Relaxed point defects in Ho3ZrN4 (Cmmm)

Each is one defect in a periodic cell, named by the atoms that it adds and removes. Nearby atoms may have rearranged, and its site needn't be the most stable one. Unless it was free, the lattice is the bulk crystal's, which may come from another functional.

One Zr vacancy (Ho24N32Zr7), relaxed in r2SCAN:
63
Lattice="6.7593 0 6.7362 0 -9.5269 -6.7362 13.5186 -19.0538 -13.4723" pbc="T T T"
N 13.519 -26.1 -16.84
N 11.923 -23.798 -15.164
N 15.114 -23.837 -15.164
Ho 16.898 -23.873 -13.472
N 13.537 -21.5 -13.472
N 10.139 -21.319 -13.472
Zr 10.139 -19.054 -13.472
Ho 11.841 -21.414 -11.778
Ho 15.254 -21.41 -11.827
N 8.511 -19.054 -11.828
N 11.767 -19.054 -11.828
Ho 8.437 -16.694 -11.778
Ho 11.841 -16.694 -11.778
N 15.204 -19.054 -11.619
N 16.898 -21.364 -10.117
Ho 13.519 -19.054 -10.104
N 10.139 -16.743 -10.092
N 6.759 -16.573 -10.104
Zr 6.759 -14.29 -10.104
Ho 10.139 -14.29 -10.104
N 11.833 -19.054 -8.589
Ho 15.196 -21.414 -8.43
Ho 18.6 -21.414 -8.43
N 15.27 -19.054 -8.381
N 18.526 -19.054 -8.381
Ho 11.783 -16.698 -8.381
Ho 15.196 -16.694 -8.43
N 5.164 -14.31 -8.428
N 8.355 -14.271 -8.428
Ho 1.736 -11.883 -8.381
Ho 5.024 -11.883 -8.381
N 16.898 -16.789 -6.736
N 13.5 -16.607 -6.736
N 10.139 -16.445 -6.736
Zr 13.519 -14.29 -6.736
Ho 10.139 -14.235 -6.736
N 6.741 -11.973 -6.736
Ho 0.089 -9.527 -6.736
Ho 6.67 -9.527 -6.736
Ho 5.024 -11.883 -5.091
N 11.923 -14.271 -5.044
N 15.114 -14.31 -5.044
Ho 8.437 -11.887 -5.042
N 5.074 -9.527 -4.883
Zr 3.38 -9.527 -3.485
N 13.519 -12.008 -3.368
N 10.139 -11.837 -3.355
Ho 6.759 -9.527 -3.368
N 3.38 -7.217 -3.381
Zr 0 -4.763 -3.368
Ho 3.38 -4.763 -3.368
Zr 10.139 -9.527 -3.251
N 8.445 -9.527 -1.853
Ho 5.082 -7.167 -1.694
Ho 8.495 -7.171 -1.645
N 6.778 -7.081 0
Zr 6.759 -4.763 0
N 3.38 -2.609 0
Ho 8.495 -7.171 1.645
Ho 11.783 -7.171 1.645
N 5.164 -4.783 1.692
N 8.355 -4.744 1.692
N 6.759 -2.481 3.368

One N vacancy (Ho24N31Zr8), relaxed in r2SCAN:
63
Lattice="6.7593 0 6.7362 0 -9.5269 -6.7362 13.5186 -19.0538 -13.4723" pbc="T T T"
N 13.522 -26.136 -16.843
Zr 13.514 -23.812 -16.834
N 11.908 -23.817 -15.156
N 15.127 -23.817 -15.156
Ho 11.834 -21.456 -15.154
N 13.522 -21.498 -13.47
N 10.139 -21.366 -13.469
Ho 6.787 -19.054 -13.457
Zr 10.124 -19.054 -13.442
Ho 18.589 -26.197 -11.788
Ho 15.199 -21.483 -11.788
N 8.527 -19.054 -11.788
N 11.758 -19.054 -11.788
N 16.897 -21.35 -10.104
Zr 10.124 -19.054 -10.135
N 10.139 -16.742 -10.107
N 6.761 -16.604 -10.105
Ho 3.386 -14.287 -10.099
Zr 6.754 -14.295 -10.098
Ho 10.145 -14.293 -10.099
Ho 13.448 -19.054 -10.046
Zr 16.982 -19.054 -9.999
Ho 15.21 -21.433 -8.422
N 15.293 -19.054 -8.432
N 18.513 -19.054 -8.432
Ho 11.834 -16.652 -8.423
Ho 15.21 -16.674 -8.422
N 5.148 -14.29 -8.42
N 8.368 -14.29 -8.42
Ho 1.692 -11.906 -8.419
Ho 5.075 -11.929 -8.423
Ho 20.207 -19.054 -6.794
N 16.898 -16.742 -6.733
N 13.52 -16.604 -6.735
Zr 6.754 -14.285 -6.742
Ho 10.145 -14.287 -6.741
Zr 13.514 -14.295 -6.742
N 6.761 -11.976 -6.735
N 3.378 -11.823 -6.737
Ho 15.207 -16.658 -5.052
N 11.909 -14.293 -5.052
N 15.135 -14.268 -5.052
Ho 5.064 -11.901 -5.052
Ho 8.448 -11.923 -5.052
Ho 11.83 -11.91 -5.052
N 4.969 -9.527 -5.052
Ho 5.064 -7.153 -5.052
N 13.522 -11.971 -3.37
N 10.139 -11.839 -3.371
Ho 6.787 -9.527 -3.383
N 3.378 -7.231 -3.367
N 8.533 -9.527 -1.672
N 11.754 -9.527 -1.672
Ho 5.075 -7.125 -1.682
Ho 8.451 -7.147 -1.682
Zr 10.222 -9.527 -0.105
N 10.137 -7.231 -0.001
N 6.762 -7.082 0.002
Ho 3.386 -4.766 -0.005
Ho 8.439 -7.098 1.684
N 5.15 -4.761 1.684
N 8.376 -4.786 1.684
N 6.761 -2.449 3.367
